Relaxed structures: Pmc21 InGaN2(100) [wurtzite (11-20)] on Pbcn CaNb2O6(100)

1 cell of InGaN2(100) on 1 of CaNb2O6(100), with [001] along [001]; the film is strained by −1.9% and −4.5% in the plane and +2.8% along its normal. The learned potential PET-MAD placed the film on the substrate, for up to three pairs of terminations. DFT then relaxed up to 6 Å on each side of the interface, with the rest of the substrate held and the rest of the film rigid, and the same atoms of each slab alone.

The interface (6 Ca, 14 Ga, 14 In, 28 N, 12 Nb and 36 O atoms), relaxed in r2SCAN+rVV10:
110
Lattice="5.2063 0 0 0 5.7365 0 0 0 60.48" pbc="T T F"
Ca 3.979 4.185 7.459
O 3.167 2.338 8.244
O 5.064 0.3 8.45
O 0.584 3.453 8.382
O 2.55 5.35 8.547
Nb 3.648 1.117 9.437
Nb 1.05 4.713 9.549
O 1.937 0.835 10.631
O 4.553 4.96 10.681
O 4.552 2.091 10.857
O 1.954 3.67 10.904
Nb 1.037 1.801 12.047
Nb 3.646 3.944 12.051
O 2.544 2.479 13.039
O 5.147 3.258 13.039
O 0.49 0.541 13.191
O 3.093 5.195 13.191
Ca 3.905 1.287 14.52
Ca 1.302 4.449 14.52
O 2.113 0.541 15.849
O 4.716 5.195 15.849
O 0.059 2.479 16.001
O 2.663 3.258 16.001
Nb 1.562 1.794 16.992
Nb 4.165 3.942 16.992
O 3.25 2.077 18.156
O 0.647 3.659 18.156
O 0.647 0.791 18.374
O 3.25 4.945 18.374
Nb 4.165 1.074 19.538
Nb 1.562 4.662 19.538
O 2.663 0.39 20.53
O 0.059 5.347 20.53
O 4.716 2.327 20.682
O 2.113 3.41 20.682
Ca 1.302 1.581 22.011
Ca 3.905 4.156 22.011
O 3.093 2.327 23.339
O 0.49 3.41 23.339
O 5.147 0.39 23.491
O 2.544 5.347 23.491
Nb 3.635 1.058 24.483
Nb 1.037 4.65 24.483
O 4.54 4.903 25.547
O 1.911 0.8 25.701
O 1.942 3.565 25.828
O 4.552 1.98 25.917
Nb 3.65 3.9 26.942
Nb 1.05 1.822 27.113
O 0.05 3.417 27.824
O 3.117 5.278 27.89
O 2.498 2.602 28.19
O 0.425 0.692 28.414
Ca 1.445 4.589 29.147
In 4.79 0.807 30.516
N 2.771 0.322 30.673
In 2.274 2.315 30.744
N 0.248 2.805 30.691
N 0.362 5.393 32.215
N 2.988 3.566 32.302
Ga 4.908 3.586 32.337
Ga 2.284 5.352 32.377
In 4.92 0.617 34.009
N 2.772 0.507 34.06
In 2.305 2.599 34.063
N 0.166 2.718 34.066
N 2.97 3.646 35.759
Ga 4.877 3.557 35.759
N 0.367 5.338 35.761
Ga 2.272 5.428 35.759
N 2.761 0.543 37.475
In 4.899 0.622 37.478
In 2.295 2.627 37.476
N 0.158 2.705 37.477
N 2.97 3.646 39.193
Ga 4.877 3.557 39.194
N 0.367 5.338 39.195
Ga 2.272 5.428 39.193
N 2.761 0.543 40.91
In 4.899 0.622 40.912
In 2.295 2.627 40.91
N 0.158 2.705 40.912
N 2.97 3.646 42.627
Ga 4.877 3.557 42.628
N 0.367 5.338 42.629
Ga 2.272 5.428 42.628
N 2.761 0.543 44.344
In 4.899 0.622 44.346
In 2.295 2.627 44.345
N 0.158 2.705 44.346
N 2.97 3.646 46.062
Ga 4.877 3.557 46.062
N 0.367 5.338 46.063
Ga 2.272 5.428 46.062
N 2.761 0.543 47.778
In 4.899 0.622 47.78
In 2.295 2.627 47.779
N 0.158 2.705 47.78
N 2.963 3.624 49.514
Ga 4.874 3.577 49.461
N 0.359 5.361 49.516
Ga 2.27 5.408 49.461
N 2.784 0.526 51.168
N 0.179 2.725 51.17
In 4.92 0.658 51.278
In 2.315 2.591 51.276
Ga 4.794 3.78 52.668
Ga 2.191 5.204 52.665
N 3.006 3.583 53.016
N 0.406 5.399 53.018

The strained slab of Pmc21 InGaN2(100) [wurtzite (11-20)] alone (14 Ga, 14 In and 28 N atoms), relaxed in r2SCAN+rVV10:
56
Lattice="5.2063 0 0 0 5.7365 0 0 0 35.84" pbc="T T F"
N 2.735 0.566 6.731
N 0.132 2.739 6.732
In 4.816 0.703 6.777
In 2.214 2.602 6.777
Ga 4.879 3.565 8.424
N 2.97 3.694 8.409
N 0.367 5.348 8.409
Ga 2.276 5.477 8.423
In 4.891 0.64 10.141
In 2.288 2.667 10.141
N 2.748 0.576 10.162
N 0.145 2.731 10.163
Ga 4.866 3.587 11.861
N 2.959 3.677 11.86
N 0.356 5.368 11.862
Ga 2.262 5.458 11.861
N 2.75 0.573 13.577
In 4.888 0.652 13.579
N 0.147 2.736 13.579
In 2.285 2.657 13.578
Ga 4.866 3.587 15.295
N 2.959 3.677 15.295
N 0.356 5.368 15.296
Ga 2.262 5.458 15.295
N 2.75 0.573 17.011
In 4.888 0.652 17.013
N 0.147 2.736 17.013
In 2.285 2.657 17.012
Ga 4.866 3.587 18.729
N 2.959 3.677 18.729
N 0.356 5.368 18.73
Ga 2.262 5.458 18.729
N 2.75 0.573 20.445
In 4.888 0.652 20.447
N 0.147 2.736 20.447
In 2.285 2.657 20.446
Ga 4.866 3.587 22.163
N 2.959 3.677 22.163
N 0.356 5.368 22.165
Ga 2.262 5.458 22.163
N 2.75 0.573 23.879
In 4.888 0.652 23.881
N 0.147 2.736 23.881
In 2.285 2.657 23.88
Ga 4.863 3.607 25.563
N 2.953 3.654 25.615
N 0.348 5.391 25.617
Ga 2.259 5.438 25.562
N 2.773 0.556 27.269
N 0.169 2.755 27.271
In 4.909 0.688 27.38
In 2.304 2.621 27.378
Ga 4.783 3.81 28.769
Ga 2.181 5.234 28.766
N 2.996 3.613 29.117
N 0.395 5.429 29.119

The interface (6 Ca, 14 Ga, 14 In, 28 N, 12 Nb and 36 O atoms), relaxed in r2SCAN+rVV10:
110
Lattice="5.2063 0 0 0 5.7365 0 0 0 60.48" pbc="T T F"
Ca 3.979 4.185 7.092
O 3.167 2.338 7.878
O 0.584 3.453 8.015
O 5.064 0.3 8.083
O 2.55 5.35 8.181
Nb 3.648 1.117 9.071
Nb 1.05 4.713 9.182
O 1.937 0.835 10.264
O 4.553 4.96 10.314
O 4.552 2.091 10.491
O 1.954 3.67 10.538
Nb 1.037 1.801 11.681
Nb 3.646 3.944 11.684
O 2.544 2.479 12.672
O 5.147 3.258 12.672
O 0.49 0.541 12.824
O 3.093 5.195 12.824
Ca 3.905 1.287 14.153
Ca 1.302 4.449 14.153
O 2.113 0.541 15.482
O 4.716 5.195 15.482
O 0.059 2.479 15.634
O 2.663 3.258 15.634
Nb 1.562 1.794 16.626
Nb 4.165 3.942 16.626
O 3.25 2.077 17.79
O 0.647 3.659 17.79
O 0.647 0.791 18.007
O 3.25 4.945 18.007
Nb 4.165 1.074 19.171
Nb 1.562 4.662 19.171
O 2.663 0.39 20.163
O 0.059 5.347 20.163
O 4.716 2.327 20.315
O 2.113 3.41 20.315
Ca 1.302 1.581 21.644
Ca 3.905 4.156 21.644
O 3.093 2.327 22.973
O 0.49 3.41 22.973
O 5.147 0.39 23.125
O 2.544 5.347 23.125
Nb 3.65 1.067 24.125
Nb 1.051 4.65 24.107
O 4.568 4.92 25.188
O 1.934 0.771 25.387
O 1.955 3.59 25.453
O 4.582 1.97 25.554
Nb 3.684 3.881 26.544
Nb 1.104 1.793 26.82
O 0.063 3.36 27.495
O 3.235 5.212 27.614
O 2.58 2.57 27.664
O 0.652 0.829 28.374
Ca 1.448 4.526 28.684
Ga 0.314 1.38 30.31
N 3.679 1.168 30.35
N 1.157 3.066 30.439
Ga 2.933 2.757 30.826
In 3.062 0.201 32.109
N 0.913 0.381 32.059
N 3.541 3.874 32.25
In 0.457 4.032 32.161
Ga 0.434 1.184 33.832
N 3.729 1.231 33.856
N 1.128 2.964 33.871
Ga 3.035 3.01 33.935
In 3.062 0.246 35.587
N 0.924 0.325 35.588
N 3.527 3.899 35.586
In 0.459 3.978 35.588
Ga 0.437 1.176 37.304
N 3.736 1.266 37.304
N 1.133 2.958 37.305
Ga 3.039 3.048 37.304
In 3.062 0.246 39.021
N 0.924 0.325 39.022
N 3.527 3.899 39.02
In 0.459 3.978 39.022
Ga 0.437 1.176 40.738
N 3.736 1.266 40.738
N 1.133 2.958 40.739
Ga 3.039 3.048 40.738
In 3.062 0.246 42.455
N 0.924 0.325 42.456
N 3.527 3.899 42.454
In 0.459 3.978 42.456
Ga 0.437 1.176 44.172
N 3.736 1.266 44.172
N 1.133 2.958 44.174
Ga 3.039 3.048 44.172
In 3.062 0.246 45.889
N 0.924 0.325 45.89
N 3.527 3.899 45.889
In 0.459 3.978 45.891
Ga 0.437 1.176 47.607
N 3.736 1.266 47.606
N 1.133 2.958 47.608
Ga 3.039 3.048 47.606
N 0.917 0.323 49.311
In 3.06 0.253 49.32
N 3.52 3.901 49.31
In 0.457 3.971 49.321
Ga 0.446 1.159 51.045
Ga 3.049 3.067 51.045
N 3.744 1.283 51.053
N 1.141 2.942 51.055
In 2.972 0.173 52.665
N 0.903 0.345 52.745
N 3.507 3.88 52.746
In 0.37 4.051 52.667

The strained slab of Pmc21 InGaN2(100) [wurtzite (11-20)] alone (14 Ga, 14 In and 28 N atoms), relaxed in r2SCAN+rVV10:
56
Lattice="5.2063 0 0 0 5.7365 0 0 0 35.84" pbc="T T F"
N 4.354 1.803 6.721
N 1.751 3.617 6.721
Ga 0.934 1.997 7.069
Ga 3.537 3.422 7.068
In 3.67 0.809 8.46
In 1.067 4.611 8.461
N 1.536 0.941 8.573
N 4.139 4.479 8.572
N 4.317 1.84 10.225
N 1.714 3.58 10.226
Ga 1.021 1.798 10.274
Ga 3.624 3.623 10.273
In 3.651 0.845 11.959
N 1.513 0.924 11.96
N 4.116 4.498 11.958
In 1.047 4.577 11.96
Ga 1.025 1.775 13.676
N 4.325 1.865 13.676
N 1.722 3.556 13.677
Ga 3.627 3.646 13.676
In 3.651 0.845 15.393
N 1.513 0.924 15.394
N 4.116 4.498 15.392
In 1.047 4.577 15.394
Ga 1.025 1.775 17.11
N 4.325 1.865 17.11
N 1.722 3.556 17.111
Ga 3.627 3.646 17.11
In 3.651 0.845 18.827
N 1.513 0.924 18.828
N 4.116 4.498 18.826
In 1.047 4.577 18.828
Ga 1.025 1.775 20.544
N 4.325 1.865 20.544
N 1.722 3.556 20.546
Ga 3.627 3.646 20.544
In 3.651 0.845 22.261
N 1.513 0.924 22.262
N 4.116 4.498 22.261
In 1.047 4.577 22.263
Ga 1.025 1.775 23.979
N 4.325 1.865 23.978
N 1.722 3.556 23.98
Ga 3.627 3.646 23.978
N 1.506 0.922 25.683
In 3.649 0.851 25.692
N 4.109 4.5 25.682
In 1.045 4.569 25.693
Ga 1.035 1.757 27.416
N 4.332 1.881 27.425
N 1.73 3.541 27.427
Ga 3.638 3.665 27.417
In 3.561 0.772 29.037
In 0.959 4.65 29.039
N 1.492 0.944 29.117
N 4.096 4.478 29.117
